Relaxed surfaces of WSe2 (R3m)

Miller indices refer to the conventional cell with roughly a = 3.2 Å, c = 18.8 Å. A slab's termination, or an adsorbate's site, needn't be the most stable one. Unless it was free, the lattice is the bulk crystal's, which may come from another functional.

A (0001) slab (4 Se and 2 W atoms), relaxed in r2SCAN+rVV10 with the first 2 atoms held:
6
Lattice="3.3021 0 0 -1.651 2.8597 0 0 0 24.649" pbc="T T F"
Se 0 0 10.698
Se 0 1.906 13.951
Se 0 0 7.37
W 0 1.906 9.034
W 1.651 0.953 15.614
Se 0 1.906 17.279

A (11-20) slab (40 Se and 20 W atoms), relaxed in r2SCAN+rVV10:
60
Lattice="7.6055 0 0 -1.8708 9.8974 0 0 0 31.2504" pbc="T T F"
Se 3.645 8.667 7.148
Se 2.068 1.023 7.247
Se 6.652 2.273 7.709
W 7.443 0.07 7.933
Se 3.703 3.442 8.906
Se 0.899 4.912 8.929
Se -0.596 8.212 9.036
W 1.301 2.511 9.094
W 4.573 7.883 9.26
Se 5.283 5.787 10.511
W 2.873 4.934 10.634
Se 2.468 7.505 10.551
Se 2.437 0.911 10.668
W -1.796 9.836 10.675
Se 7.075 2.415 10.774
Se 3.851 3.341 12.315
Se 0.966 5.018 12.297
W 4.383 7.418 12.312
Se 3.872 9.88 12.286
W 1.452 2.533 12.36
Se -0.824 8.24 12.362
Se 2.446 7.476 13.949
W 0.046 0.028 13.98
Se 2.437 0.863 13.979
Se -0.47 2.51 13.994
W 2.897 5.002 13.959
Se 5.311 5.765 13.969
Se 5.729 0.024 15.625
W 1.456 2.508 15.625
Se 3.846 3.34 15.625
Se 0.987 5.002 15.625
W 4.348 7.436 15.625
Se -0.862 8.264 15.625
W 0.046 0.028 17.27
Se 2.437 0.863 17.271
Se -0.47 2.51 17.256
W 2.897 5.002 17.292
Se 5.311 5.765 17.281
Se 2.446 7.476 17.301
W 1.452 2.533 18.89
Se 3.851 3.341 18.935
W 4.383 7.418 18.939
Se -0.824 8.24 18.888
Se 0.966 5.018 18.954
Se 3.872 9.88 18.964
Se 7.075 2.415 20.476
Se 2.437 0.911 20.582
W 2.873 4.934 20.616
W -1.796 9.836 20.575
Se 5.283 5.787 20.74
Se 2.468 7.505 20.699
W 4.573 7.883 21.991
W 1.301 2.511 22.157
Se -0.596 8.212 22.214
Se 3.703 3.442 22.345
Se 0.899 4.912 22.321
W 7.443 0.07 23.318
Se 6.652 2.273 23.542
Se 2.068 1.023 24.004
Se 3.645 8.667 24.102

A (0 1 -1 11) slab (20 Se and 10 W atoms), relaxed in r2SCAN+rVV10 with the first 12 atoms held:
30
Lattice="3.3021 0 0 1.651 12.3795 0 0 0 29.7203" pbc="T T F"
Se 3.302 7.726 11.93
W 3.302 10.225 12.326
Se 1.651 11.918 13.229
Se 1.651 5.304 13.451
W 1.651 7.803 13.846
Se 3.302 9.496 14.75
Se 3.302 2.882 14.971
W 3.302 5.381 15.366
Se 1.651 7.073 16.27
Se 1.651 0.46 16.491
W 1.651 2.959 16.887
Se 3.302 4.651 17.79
Se 3.302 2.67 7.341
Se 1.651 6.795 7.755
W 3.302 5.015 8.02
Se 1.651 0.209 8.883
W 1.651 2.702 9.303
Se 3.302 4.424 10.318
Se 1.651 10.146 10.408
W 3.302 0.266 10.805
Se 1.651 1.944 11.725
Se 1.651 10.422 17.983
W 3.302 0.535 18.407
Se 1.651 2.227 19.314
Se 3.302 7.914 19.413
W 3.302 10.47 19.896
Se 1.651 12.15 20.822
W 1.651 8.113 21.281
Se 1.651 6.127 22.357
Se 3.302 9.659 22.371

A (1 0 -1 10) slab (20 Se and 10 W atoms), relaxed in r2SCAN+rVV10 with the first 12 atoms held:
30
Lattice="3.3021 0 0 0 11.5832 0 0 0 30.4763" pbc="T T F"
Se 1.651 0.161 12.244
W 1.651 9.229 12.531
Se 0 7.5 13.358
Se 0 2.514 13.869
W 0 0 14.155
Se 1.651 9.853 14.983
Se 1.651 4.868 15.493
W 1.651 2.353 15.78
Se 0 0.623 16.608
Se 0 7.221 17.118
W 0 4.706 17.405
Se 1.651 2.977 18.232
Se 0 4.581 7.361
Se 1.651 0.443 7.653
W 0 2.215 7.968
Se 1.651 6.997 8.988
W 1.651 4.487 9.322
Se 0 2.732 10.28
Se 0 9.387 10.614
W 0 6.872 10.907
Se 1.651 5.163 11.766
Se 1.651 9.565 18.728
W 1.651 7.055 19.031
Se 0 5.324 19.862
Se 0 0.415 20.282
W 0 9.422 20.637
Se 1.651 7.7 21.48
W 1.651 0.123 22.14
Se 0 10.107 23.149
Se 1.651 2.044 23.325
